Relaxed structures from a DFT study of one HCl molecule in organosilicate glass (SiCOH) with one methyl group to each Si (modelled as Si22C22O33H66)

They can include metastable forms, forms that only their symmetry keeps from distorting, and reference structures, such as a clean host or a free molecule. Many lattices were held, and may come from another functional. Learned potentials proposed many of the starting structures, and made any amorphous part.

A cell of the film with one added HCl (22 C, 1 Cl, 67 H, 33 O and 22 Si atoms), relaxed in r2SCAN+rVV10:
145
Lattice="11.0894 -0.0019 -0.0105 -0.0254 12.0279 0.3979 -0.02 0.3939 12.4046" pbc="T T T"
C 5.852 2.088 0.107
H 0.996 1.748 0.27
O 1.289 7.067 0.344
C 0.817 2.819 0.399
O 5.576 4.878 0.58
H 10.867 2.94 0.705
O 6.143 7.398 0.998
H 6.225 1.891 1.117
O 3.519 3.331 1.148
Si 6.332 9.025 1.126
O 3.673 6.583 1.256
Si 5.224 6.167 1.518
H 3.954 9.527 1.483
Si 1.983 3.479 1.656
Si 2.101 6.564 1.668
H 9.348 4.175 1.824
H 8.907 2.459 1.871
H 10.068 7.202 1.875
O 1.657 5.038 2.017
O 7.722 9.289 1.954
C 4.877 9.737 2.035
H 4.966 10.823 2.142
H 10.641 12.059 2.125
H 7.686 3.698 2.197
H 8.555 6.349 2.206
H 0.856 10.877 2.231
C 8.739 3.432 2.348
H 7.489 0.097 2.49
C 9.31 7.011 2.639
H 1.019 0.389 2.709
C 0.302 11.626 2.807
H 2.018 8.706 2.864
O 1.855 2.647 3.046
H 4.775 9.309 3.04
C 1.802 7.663 3.112
Si 8.53 8.585 3.177
C 5.469 5.772 3.3
H 6.108 0.628 3.475
H 9.784 6.483 3.468
H 0.776 7.615 3.483
H 4.866 4.899 3.577
H 6.508 5.552 3.565
O 9.67 9.599 3.696
H 5.151 6.611 3.93
H 2.47 7.383 3.936
C 6.987 12.04 3.871
H 6.68 10.997 3.993
Si 9.155 3.369 4.14
Si 10.559 10.84 4.236
O 10.74 3.198 4.375
O 7.45 8.316 4.375
Si 1.226 2.86 4.537
Si 8.157 0.515 4.821
O 8.326 2.147 4.848
H 4.342 1.276 4.906
O 8.645 4.716 4.882
H 2.064 5.145 4.869
O 9.6 11.897 5.018
H 3.765 11.636 5.076
O 1.369 1.447 5.322
O 0.555 10.261 5.305
C 3.987 0.383 5.429
C 2.137 4.199 5.415
H 3.199 3.938 5.487
H 10.401 7.416 5.582
H 0.173 5.877 5.732
H 6.935 2.913 5.787
Si 7.34 8.139 5.987
C 10.479 6.493 6.167
H 4.909 7.916 6.186
H 5.403 9.625 6.211
Si 2.44 0.767 6.347
Cl 5.832 3.389 6.296
Si 8.888 5.562 6.252
H 1.794 7.897 6.349
H 1.77 4.347 6.436
O 7.636 6.595 6.411
H 4.773 12.071 6.478
C 5.662 8.618 6.558
O 8.494 9.089 6.634
O 7.492 12.133 6.651
Si 0.92 10.132 6.886
C 1.947 8.625 7.15
H 10.806 6.763 7.176
H 3.01 8.88 7.179
O 1.745 11.447 7.362
O 8.902 4.514 7.494
O 2.728 1.791 7.582
H 5.608 8.612 7.653
O 10.649 10.081 7.763
H 3.194 6.164 7.913
Si 9.164 9.528 8.038
O 9.012 1.188 8.124
H 4.607 5.109 8.057
H 1.683 8.144 8.096
H 5.825 1.507 8.342
Si 7.775 12.171 8.254
C 3.931 5.761 8.616
O 8.261 10.683 8.723
C 6.26 0.592 8.755
O 0.398 1.811 8.786
Si 1.979 2.095 8.999
H 4.52 6.598 9.004
O 9.193 8.263 9.032
Si 8.897 4.595 9.124
H 5.488 11.823 9.071
Si 9.969 1.72 9.328
H 6.812 5.853 9.332
O 2.161 3.669 9.362
H 6.518 4.117 9.445
O 9.922 5.785 9.558
O 9.463 3.208 9.742
C 7.2 4.917 9.749
H 3.226 8.707 9.733
H 6.456 0.752 9.82
Si 3.08 4.858 9.974
Si 9.9 7.302 10.133
C 2.709 0.996 10.288
H 3.792 1.148 10.339
O 0.357 7.788 10.307
H 2.504 11.979 10.409
C 9.867 0.596 10.788
H 7.172 4.995 10.841
O 2.126 5.873 10.821
C 3.026 8.61 10.803
H 10.184 11.617 10.923
O 4.14 4.183 11.008
H 8.84 0.511 11.159
Si 1.68 7.402 11.165
H 2.753 9.601 11.184
H 2.293 1.166 11.284
H 3.949 8.3 11.303
H 7.303 9.773 11.27
H 5.567 10.128 11.284
H 10.487 0.964 11.611
H 7.91 7.213 11.572
C 8.983 7.368 11.715
H 0.909 3.707 11.833
H 6.695 2.634 11.854
C 6.492 10.2 11.867
H 6.709 11.266 12.003
H 5.294 1.589 12.173
H 9.119 8.324 12.229
H 9.347 6.579 12.38
Si 4.723 3.95 12.504

A cell of the film with one added HCl (22 C, 1 Cl, 67 H, 33 O and 22 Si atoms), relaxed in r2SCAN+rVV10:
145
Lattice="11.0894 -0.0019 -0.0105 -0.0254 12.0279 0.3979 -0.02 0.3939 12.4046" pbc="T T T"
C 5.774 1.973 0.075
H 0.757 2.016 0.214
O 1.529 7.245 0.262
C 0.64 3.089 0.397
O 5.595 4.776 0.478
H 10.734 3.241 0.812
O 3.429 3.375 0.947
O 6.412 7.199 0.973
H 6.083 1.772 1.105
Si 6.643 8.826 1.055
O 3.867 6.645 1.229
H 4.278 9.485 1.298
Si 1.952 3.651 1.547
Si 5.367 6.058 1.457
Si 2.289 6.718 1.608
H 8.923 4.048 1.853
O 7.995 9.081 1.949
C 5.194 9.62 1.884
H 8.858 2.282 1.954
O 1.772 5.211 1.97
H 10.24 6.889 1.991
H 5.368 10.694 1.991
Cl 3.173 0.119 2.085
H 8.67 6.111 2.203
H 0.424 11.392 2.182
H 9.811 11.872 2.179
H 7.462 3.252 2.439
C 8.557 3.211 2.452
H 7.301 0.241 2.619
H 2.597 1.196 2.558
H 11.039 0.791 2.69
C 9.427 6.722 2.7
H 2.215 8.879 2.771
C 10.717 11.807 2.795
O 1.887 2.773 2.941
H 5.019 9.21 2.886
C 1.988 7.84 3.031
C 5.578 5.586 3.227
Si 8.713 8.336 3.204
H 0.951 7.808 3.379
H 4.946 4.719 3.458
H 6.607 5.334 3.496
H 9.829 6.16 3.544
C 6.798 0.247 3.594
H 6.038 1.034 3.583
O 9.93 9.26 3.732
H 5.267 6.408 3.882
H 2.634 7.566 3.873
H 6.252 11.316 4.09
Si 9.174 3.25 4.19
O 10.794 3.391 4.247
Si 10.37 10.735 4.249
Si 1.263 3.01 4.449
O 7.594 8.169 4.381
H 2.136 5.291 4.775
Si 8.037 0.434 4.943
O 8.726 1.899 4.949
O 8.541 4.52 4.978
O 1.411 1.6 5.236
O 0.566 10.514 5.222
O 9.173 11.351 5.153
H 3.91 11.952 5.21
C 2.203 4.339 5.31
H 4.535 1.479 5.4
H 3.262 4.064 5.377
H 10.305 7.3 5.55
C 4.018 0.559 5.699
H 0.075 5.765 5.708
H 4.872 7.871 5.923
Si 7.323 8.021 5.977
H 5.418 9.562 5.986
C 10.39 6.388 6.15
H 1.842 4.478 6.334
Si 8.805 5.445 6.288
H 1.627 7.996 6.329
Si 2.358 0.926 6.39
O 7.536 6.466 6.421
C 5.607 8.551 6.366
O 8.409 8.928 6.765
H 2.989 9.029 6.794
Si 0.873 10.276 6.803
H 4.635 12.084 6.826
O 7.315 12.228 6.787
C 1.943 8.794 7.008
H 10.736 6.674 7.148
H 5.439 8.562 7.448
O 1.619 11.611 7.357
O 2.499 1.964 7.637
O 8.838 4.481 7.594
O 10.593 10.103 7.644
H 4.294 4.833 7.799
H 3.082 6.121 7.864
H 1.869 8.415 8.031
Si 9.154 9.521 8.063
O 8.802 1.242 8.332
C 3.84 5.589 8.45
Si 7.65 12.161 8.375
H 5.658 1.377 8.575
H 4.622 6.303 8.724
O 8.246 10.683 8.727
C 6.12 0.443 8.915
O 0.197 1.87 8.906
Si 1.78 2.15 9.089
Si 8.888 4.706 9.208
O 9.322 8.351 9.162
H 5.368 11.664 9.169
H 6.995 6.241 9.443
Si 9.785 1.8 9.498
O 1.983 3.703 9.525
H 6.465 4.556 9.515
O 10.036 5.827 9.515
H 3.524 8.573 9.57
C 7.249 5.25 9.836
O 9.313 3.304 9.906
Si 3.089 4.814 9.941
H 6.309 0.532 9.989
Si 10.117 7.329 10.137
O 0.596 7.783 10.185
C 2.523 0.984 10.309
H 3.61 1.107 10.349
H 2.285 11.983 10.396
C 3.281 8.618 10.636
O 4.232 4.086 10.846
H 7.216 5.299 10.929
O 2.351 5.919 10.88
H 3.027 9.655 10.881
C 9.7 0.711 10.986
Si 1.911 7.473 11.088
H 9.836 11.69 11.113
H 4.178 8.345 11.203
H 7.672 9.41 11.205
H 5.977 9.909 11.182
H 2.134 1.121 11.323
H 8.716 0.786 11.463
H 10.446 0.987 11.736
H 0.664 4.001 11.838
H 8.336 7.136 11.835
C 9.412 7.324 11.825
C 6.896 9.925 11.776
H 6.656 2.497 11.869
H 7.205 10.972 11.871
H 5.207 1.49 12.121
Si 4.713 3.877 12.385
H 9.896 6.521 12.391
H 9.601 8.262 12.355

A cell of the film with one added HCl (22 C, 1 Cl, 67 H, 33 O and 22 Si atoms), relaxed in r2SCAN+rVV10:
145
Lattice="11.0894 -0.0019 -0.0105 -0.0254 12.0279 0.3979 -0.02 0.3939 12.4046" pbc="T T T"
C 5.925 2.05 0.226
Si 4.802 3.504 0.177
O 1.371 7.081 0.291
H 0.622 8.643 0.329
H 1.183 1.641 0.392
C 0.915 2.692 0.533
O 5.628 4.856 0.58
H 10.973 2.72 0.88
O 6.194 7.383 0.944
Si 6.387 9.016 1.025
H 6.306 1.879 1.237
O 3.727 6.569 1.236
H 3.992 9.562 1.249
O 3.597 3.33 1.256
Si 5.284 6.163 1.495
Si 2.159 6.56 1.644
Si 2.054 3.469 1.746
H 9.475 4.226 1.748
H 10.575 0.12 1.784
H 8.95 2.53 1.755
C 4.893 9.761 1.842
H 10.059 7.199 1.86
O 7.727 9.307 1.919
H 4.997 10.846 1.945
O 1.685 5.047 1.976
H 7.782 3.821 2.054
C 8.815 3.505 2.239
H 8.531 6.37 2.164
H 0.987 11.303 2.417
C 9.287 7.018 2.613
H 2.008 8.738 2.761
H 4.737 9.347 2.845
H 0.688 0.746 2.947
C 0.21 11.868 2.941
H 7.412 12.004 2.892
C 1.823 7.697 3.047
Si 8.554 8.62 3.136
O 1.953 2.753 3.2
C 5.53 5.812 3.285
H 6.065 0.61 3.428
H 9.744 6.479 3.444
H 0.795 7.635 3.414
H 6.563 5.563 3.547
H 4.896 4.969 3.588
O 9.748 9.602 3.589
H 5.247 6.681 3.89
H 2.493 7.467 3.884
C 6.922 11.993 3.873
Si 9.147 3.392 4.05
H 6.581 10.968 4.05
Si 10.524 10.86 4.252
O 10.741 3.326 4.354
O 7.503 8.421 4.375
Si 1.204 2.966 4.636
O 8.397 2.103 4.66
Si 8.102 0.519 4.798
O 8.54 4.707 4.79
H 3.777 12.027 4.95
H 2.103 5.232 5.028
H 4.347 1.598 5.068
O 9.481 11.742 5.128
O 0.557 10.265 5.275
C 3.979 0.631 5.43
O 1.292 1.556 5.442
H 10.3 7.431 5.503
C 2.074 4.289 5.584
H 0.063 5.885 5.558
H 3.11 3.982 5.773
C 10.392 6.486 6.049
Si 7.349 8.191 5.976
Si 8.795 5.561 6.148
H 4.901 8.105 6.072
O 7.426 0.259 6.251
O 7.556 6.611 6.324
H 1.714 7.878 6.335
H 5.493 9.768 6.274
Si 2.417 0.833 6.381
H 4.752 12.207 6.423
C 5.68 8.721 6.533
H 1.607 4.468 6.557
O 8.524 9.047 6.704
Si 0.925 10.147 6.854
H 10.755 6.717 7.054
C 1.897 8.604 7.133
H 2.968 8.824 7.155
O 1.817 11.432 7.288
O 8.784 4.519 7.394
H 5.586 8.62 7.62
O 2.685 1.749 7.703
O 10.659 10.17 7.74
Si 7.766 0.253 7.838
H 4.449 4.747 8.031
H 3.122 5.916 7.957
O 8.986 1.284 8.136
H 1.62 8.138 8.082
Si 9.182 9.621 8.063
H 5.809 1.63 8.362
C 3.871 5.468 8.619
O 8.238 10.787 8.663
C 6.234 0.7 8.757
H 4.555 6.26 8.94
O 0.392 1.526 8.991
Si 8.924 4.637 9.013
H 5.446 11.948 9.05
Si 1.96 1.901 9.156
O 9.25 8.463 9.178
O 9.88 5.915 9.314
Si 9.929 1.755 9.376
H 6.612 3.987 9.53
H 6.779 5.743 9.45
O 9.686 3.342 9.605
O 2.082 3.463 9.598
H 3.36 8.451 9.609
H 6.422 0.836 9.826
C 7.268 4.824 9.792
Si 3.065 4.662 10.065
Si 9.953 7.331 10.094
O 0.45 7.687 10.25
C 2.778 0.777 10.366
H 2.698 11.775 10.392
H 3.834 1.04 10.484
C 3.154 8.436 10.683
C 9.488 0.85 10.919
H 7.336 4.869 10.884
O 2.163 5.739 10.896
H 2.903 9.457 10.991
O 4.177 4.051 11.082
Si 1.768 7.299 11.102
H 5.743 10.02 11.117
H 4.065 8.134 11.209
H 7.466 9.619 11.212
H 9.423 11.797 11.152
H 2.301 0.8 11.35
H 8.508 1.171 11.29
H 8.032 7.032 11.589
H 10.219 1.045 11.711
C 9.102 7.225 11.709
C 6.639 10.104 11.741
H 6.888 11.168 11.822
H 6.762 2.602 11.968
H 0.928 3.589 11.966
H 5.383 1.536 12.308
H 9.522 6.411 12.309
H 9.207 8.154 12.275
Cl 0.104 10.235 12.546

A cell of the film with one added HCl (22 C, 1 Cl, 67 H, 33 O and 22 Si atoms), relaxed in r2SCAN+rVV10:
145
Lattice="11.0894 -0.0019 -0.0105 -0.0254 12.0279 0.3979 -0.02 0.3939 12.4046" pbc="T T T"
H 0.82 1.859 0.181
C 5.761 2.086 0.223
C 0.764 2.951 0.221
Si 4.681 3.576 0.215
O 1.215 7.127 0.236
H 10.805 3.224 0.338
O 5.527 4.861 0.769
O 6.071 7.422 0.847
Si 6.349 9.035 1.01
O 3.591 6.614 1.108
H 6.101 1.875 1.242
O 3.397 3.351 1.19
H 3.982 9.644 1.28
Si 5.134 6.265 1.497
Si 1.835 3.554 1.591
Si 2.029 6.632 1.561
H 9.284 2.518 1.889
O 1.554 5.124 1.944
H 10.053 7.102 1.908
O 7.715 9.217 1.896
C 4.896 9.825 1.859
H 5.03 10.908 1.944
H 9.729 4.234 1.998
H 8.026 3.749 2.1
H 10.752 12.042 2.094
H 0.898 10.787 2.202
H 8.527 6.283 2.265
C 9.049 3.469 2.381
H 1.13 0.28 2.703
C 9.286 6.957 2.673
H 2.106 8.77 2.762
C 0.378 11.558 2.78
H 4.739 9.432 2.87
H 7.383 11.883 2.883
O 1.55 2.719 2.951
C 1.779 7.752 2.998
Si 8.516 8.555 3.145
C 5.279 6.206 3.329
H 0.74 7.803 3.331
H 6.027 0.281 3.514
H 9.747 6.459 3.53
O 9.653 9.591 3.631
H 4.506 5.555 3.749
H 6.246 5.837 3.684
H 5.136 7.213 3.734
H 2.385 7.407 3.844
Cl 5.329 2.895 3.913
C 6.962 11.787 3.891
H 6.771 10.725 4.065
Si 9.185 3.288 4.207
Si 10.567 10.807 4.187
H 6.53 2.625 4.364
O 7.443 8.318 4.351
Si 1.213 2.813 4.542
O 8.196 2.06 4.66
O 10.698 3.015 4.705
Si 8.141 0.422 4.758
H 1.954 5.14 4.831
O 8.601 4.605 4.949
O 9.622 11.902 4.935
O 1.627 1.385 5.189
H 3.204 3.994 5.35
O 0.505 10.212 5.302
H 3.884 11.425 5.284
C 2.128 4.194 5.354
H 4.761 0.809 5.53
H 10.382 7.24 5.591
Si 7.262 8.091 5.949
H 0.113 5.718 5.976
H 5.26 9.494 6.012
H 4.843 7.77 6.131
C 4.036 12.038 6.181
Si 8.785 5.485 6.305
C 10.397 6.386 6.278
H 1.778 7.917 6.344
Si 2.462 0.677 6.391
H 1.823 4.307 6.4
O 7.544 6.54 6.351
C 5.555 8.537 6.451
O 7.559 12.099 6.633
O 8.374 9.035 6.666
Si 0.835 10.11 6.893
H 4.504 11.412 6.947
C 1.932 8.65 7.142
H 2.987 8.939 7.133
H 10.652 6.761 7.273
O 1.541 11.485 7.395
H 5.48 8.626 7.541
O 2.731 1.762 7.577
O 8.676 4.483 7.58
O 10.564 9.963 7.753
H 3.387 6.226 7.939
O 9.167 1.118 8.067
H 4.785 5.159 8.122
H 1.711 8.161 8.093
Si 9.067 9.468 8.057
H 6.023 1.697 8.227
Si 7.854 12.184 8.227
C 6.39 0.785 8.711
C 4.099 5.817 8.665
O 8.219 10.672 8.735
O 0.453 1.943 8.841
Si 2.047 2.156 9.003
H 4.68 6.651 9.069
O 9.064 8.213 9.068
H 5.552 12.08 9.1
Si 8.809 4.548 9.205
Si 10.023 1.705 9.322
O 2.313 3.73 9.297
O 9.865 5.736 9.567
H 6.455 4.099 9.741
H 6.774 5.834 9.663
H 3.214 8.77 9.664
H 6.613 1.023 9.757
O 9.386 3.137 9.756
Si 3.173 4.924 9.982
C 7.184 4.875 9.993
Si 9.857 7.263 10.124
O 0.314 7.774 10.186
C 2.771 1.082 10.317
H 3.861 1.184 10.319
H 2.507 12.062 10.504
C 9.959 0.527 10.74
O 2.152 5.945 10.736
C 2.95 8.711 10.723
H 10.359 11.588 10.846
H 2.613 9.703 11.042
O 4.145 4.265 11.105
H 7.272 4.909 11.084
Si 1.643 7.456 11.065
H 5.705 10.104 11.129
H 7.44 9.764 11.208
H 2.407 1.324 11.32
H 3.852 8.461 11.292
H 8.904 12.374 11.467
H 10.521 0.903 11.599
H 1.067 3.743 11.659
H 7.969 7.19 11.7
C 9.051 7.333 11.765
C 6.599 10.197 11.757
H 6.799 11.267 11.881
H 6.621 2.625 11.992
H 5.195 1.603 12.264
H 9.235 8.289 12.264
H 9.456 6.542 12.402

A cell of the film with one added HCl (22 C, 1 Cl, 67 H, 33 O and 22 Si atoms), relaxed in r2SCAN+rVV10:
145
Lattice="11.0894 -0.0019 -0.0105 -0.0254 12.0279 0.3979 -0.02 0.3939 12.4046" pbc="T T T"
H 0.422 1.959 0.178
H 6.636 2.44 0.169
C 0.445 3.053 0.179
H 10.506 3.404 0.276
Si 4.419 3.514 0.253
O 4.872 5.065 0.499
H 3.9 9.532 0.542
H 5.363 1.291 0.624
H 4.931 10.962 0.59
C 5.72 2.318 0.756
Si 6.267 8.944 0.916
O 5.939 7.346 1.118
C 4.744 9.993 1.069
O 3.092 3.249 1.155
Si 1.554 3.635 1.521
Si 1.993 6.759 1.566
O 1.415 5.251 1.713
Si 5.026 6.151 1.698
H 10.619 0.22 1.828
H 5.972 2.439 1.814
H 9.199 6.929 1.937
O 3.554 6.789 2.074
O 7.353 9.329 2.074
H 4.447 10.178 2.103
H 9.458 2.6 2.185
H 7.999 3.591 2.238
H 0.061 8.13 2.2
H 0.717 10.969 2.172
H 9.594 4.363 2.28
C 9.017 3.5 2.627
C 1.062 7.95 2.593
H 1.588 8.91 2.619
H 1.002 0.36 2.812
C 0.228 11.686 2.838
O 1.201 2.931 2.937
C 8.79 7.009 2.945
H 7.421 12.025 2.932
H 7.964 6.303 3.03
H 6.542 4.801 3.154
C 5.61 5.359 3.252
Si 8.216 8.717 3.306
H 6.102 0.713 3.433
H 3.768 7.986 3.369
O 9.485 9.692 3.522
H 4.834 4.65 3.57
H 9.566 6.689 3.646
H 0.96 7.617 3.631
C 6.896 12.021 3.894
H 6.459 11.028 4.027
H 5.744 6.083 4.063
Si 10.433 10.82 4.194
Cl 3.995 8.833 4.34
Si 9.073 3.345 4.465
Si 1.076 2.949 4.561
O 7.29 8.714 4.65
H 1.993 5.227 4.85
Si 8.063 0.453 4.864
O 8.209 2.064 4.932
O 10.62 3.227 4.948
H 4.041 12.014 4.854
O 1.485 1.474 5.106
H 4.56 1.569 5.082
H 3.228 3.992 5.145
O 9.521 11.854 5.053
O 8.415 4.627 5.204
O 0.374 10.101 5.231
C 2.171 4.242 5.295
C 4.155 0.59 5.366
H 10.485 7.005 5.57
Si 2.511 0.77 6.159
H 1.794 7.821 6.164
Si 7.359 8.337 6.227
H 0.007 5.527 6.348
H 2.01 4.317 6.376
C 10.356 6.326 6.418
O 7.496 6.727 6.409
H 4.866 12.14 6.416
Si 8.662 5.595 6.481
Si 0.959 10.061 6.746
O 7.446 11.99 6.698
O 8.723 9.015 6.809
H 5.546 9.893 6.845
H 5.052 8.193 6.988
C 1.924 8.512 7
O 1.898 11.358 7.005
H 2.989 8.743 7.072
C 5.873 8.896 7.153
H 10.58 6.889 7.325
O 2.645 1.695 7.493
H 3.712 5.647 7.8
O 10.833 10.161 7.827
O 8.462 4.741 7.852
H 1.613 8.009 7.918
H 4.836 4.31 8.058
O 8.809 1.289 8.173
H 6.092 8.921 8.227
Si 9.376 9.572 8.175
Si 7.734 12.109 8.292
H 5.697 1.285 8.421
O 0.271 1.763 8.636
C 4.315 5.134 8.558
C 6.172 0.366 8.783
O 8.419 10.715 8.803
Si 1.862 1.939 8.899
H 5.073 5.836 8.916
H 5.441 11.57 9.024
H 3.796 8.118 9.171
Si 9.886 1.752 9.301
O 2.132 3.482 9.333
O 9.478 8.383 9.27
Si 8.891 4.707 9.418
O 10.052 5.826 9.666
O 9.507 3.255 9.781
H 6.332 0.47 9.862
Si 3.238 4.512 9.916
O 0.796 7.689 10.068
C 2.473 0.765 10.186
Si 10.301 7.338 10.201
C 3.594 8.301 10.228
H 3.565 0.802 10.251
H 6.635 4.318 10.316
H 2.152 11.769 10.329
H 7.032 6.04 10.361
H 3.422 9.375 10.359
C 7.441 5.034 10.51
C 9.831 0.604 10.749
O 2.442 5.717 10.662
Si 2.175 7.308 10.842
H 4.491 8.027 10.796
H 9.924 11.594 10.819
H 6.173 9.757 10.899
O 4.097 3.731 11.069
H 2.073 1.001 11.178
H 8.872 0.683 11.276
H 7.613 8.814 11.28
H 10.621 0.821 11.471
H 0.785 3.78 11.605
H 7.72 4.945 11.566
C 6.969 9.619 11.639
H 7.57 10.535 11.632
C 9.781 7.443 11.961
H 8.729 7.175 12.095
O 1.944 7.615 12.419
H 9.937 8.443 12.379
H 10.378 6.731 12.544

A cell of the film with one added HCl (22 C, 1 Cl, 67 H, 33 O and 22 Si atoms), relaxed in r2SCAN+rVV10:
145
Lattice="11.0894 -0.0019 -0.0105 -0.0254 12.0279 0.3979 -0.02 0.3939 12.4046" pbc="T T T"
H 0.438 1.987 0.157
C 0.455 3.082 0.161
O 4.964 5.009 0.218
H 5.181 1.202 0.341
H 10.514 3.424 0.262
C 5.607 2.197 0.516
O 5.976 7.33 0.883
Si 6.191 8.955 1.023
O 3.107 3.35 1.114
H 3.788 9.555 1.13
Si 1.556 3.655 1.518
Si 5.132 6.064 1.452
H 10.709 0.051 1.649
H 5.894 2.251 1.57
Si 2.069 6.708 1.663
O 1.364 5.247 1.82
C 4.673 9.733 1.752
O 3.665 6.572 1.915
H 4.805 10.816 1.855
O 7.457 9.227 2.019
H 9.383 4.291 2.142
H 9.758 7.135 2.128
H 8.038 3.124 2.158
H 0.859 10.859 2.221
H 9.701 2.556 2.258
H 7.454 0.1 2.441
H 6.841 4.637 2.402
H 8.233 6.357 2.53
C 9.02 3.354 2.576
H 0.424 8.302 2.603
H 1.026 0.377 2.689
H 4.475 9.322 2.749
C 5.99 5.181 2.814
C 0.302 11.631 2.763
O 1.216 2.858 2.894
C 9.003 7.03 2.909
C 1.396 7.895 2.892
H 2.085 8.735 3.023
H 5.313 4.451 3.273
Si 8.309 8.688 3.286
H 6.076 0.704 3.378
H 6.365 5.829 3.605
O 9.527 9.711 3.553
H 9.48 6.55 3.763
C 6.914 12.063 3.804
H 1.273 7.421 3.872
H 6.541 11.041 3.912
Si 10.473 10.878 4.16
Si 9.042 3.355 4.422
Si 1.047 2.929 4.516
O 7.31 8.685 4.586
Si 8.066 0.495 4.788
H 1.901 5.206 4.775
H 3.981 12.017 4.833
O 8.16 2.105 4.945
O 10.593 3.244 4.892
O 9.545 11.966 4.931
H 4.508 1.589 5.003
H 3.189 4.03 5.009
O 1.43 1.458 5.095
O 8.4 4.672 5.127
C 2.134 4.233 5.219
Cl 4.373 6.762 5.181
C 4.117 0.617 5.326
O 0.4 10.223 5.251
H 10.441 7.103 5.58
H 5.511 6.427 5.699
Si 2.49 0.821 6.155
H 11.047 5.57 6.243
Si 7.363 8.385 6.182
H 2.026 4.316 6.305
H 1.554 7.796 6.344
Si 8.629 5.624 6.424
C 10.315 6.371 6.383
O 7.434 6.753 6.37
H 4.846 12.188 6.37
H 5.513 9.942 6.633
O 7.462 11.955 6.597
H 2.978 8.776 6.698
O 8.746 9.025 6.756
Si 0.954 10.143 6.774
C 1.935 8.602 6.975
C 5.917 9.046 7.113
O 1.892 11.429 7.087
H 5.115 8.311 7.198
H 10.55 6.869 7.326
O 2.647 1.809 7.441
O 8.428 4.762 7.784
O 10.811 10.196 7.836
H 3.572 5.93 7.869
H 4.687 4.57 8.018
H 1.9 8.257 8.011
O 8.777 1.317 8.065
H 6.232 9.32 8.127
Si 9.347 9.603 8.145
H 5.671 1.351 8.224
Si 7.703 12.135 8.196
O 0.233 1.82 8.495
C 6.126 0.444 8.639
C 4.169 5.353 8.584
O 8.372 10.746 8.745
Si 1.804 2.073 8.811
H 5.385 11.652 8.91
H 4.926 6.018 9.011
Si 9.86 1.78 9.187
O 1.981 3.646 9.196
O 9.399 8.417 9.238
H 3.672 8.282 9.344
Si 8.835 4.719 9.36
O 9.959 5.865 9.649
H 6.268 0.602 9.713
O 9.477 3.272 9.699
Si 3.084 4.622 9.877
C 2.414 0.943 10.137
H 3.503 1.006 10.222
H 6.564 4.273 10.188
Si 10.171 7.374 10.216
O 0.668 7.74 10.168
H 6.939 5.995 10.306
H 2.119 11.938 10.285
C 7.358 4.99 10.424
C 3.447 8.396 10.407
C 9.846 0.617 10.62
H 3.248 9.457 10.599
O 2.321 5.775 10.737
H 10.086 11.632 10.697
O 3.911 3.702 10.945
Si 2.033 7.36 10.967
H 4.343 8.111 10.972
H 8.854 0.57 11.084
H 1.989 1.183 11.116
H 5.775 10.028 11.075
H 7.46 9.545 11.315
H 10.556 0.925 11.391
H 7.614 4.869 11.482
H 0.789 3.816 11.588
C 6.612 10.059 11.778
C 9.538 7.497 11.934
H 6.899 11.109 11.906
H 8.46 7.318 12.005
H 6.493 2.684 12.312
H 9.749 8.48 12.37
Si 4.351 3.887 12.5
H 10.043 6.742 12.549
O 1.78 7.63 12.551
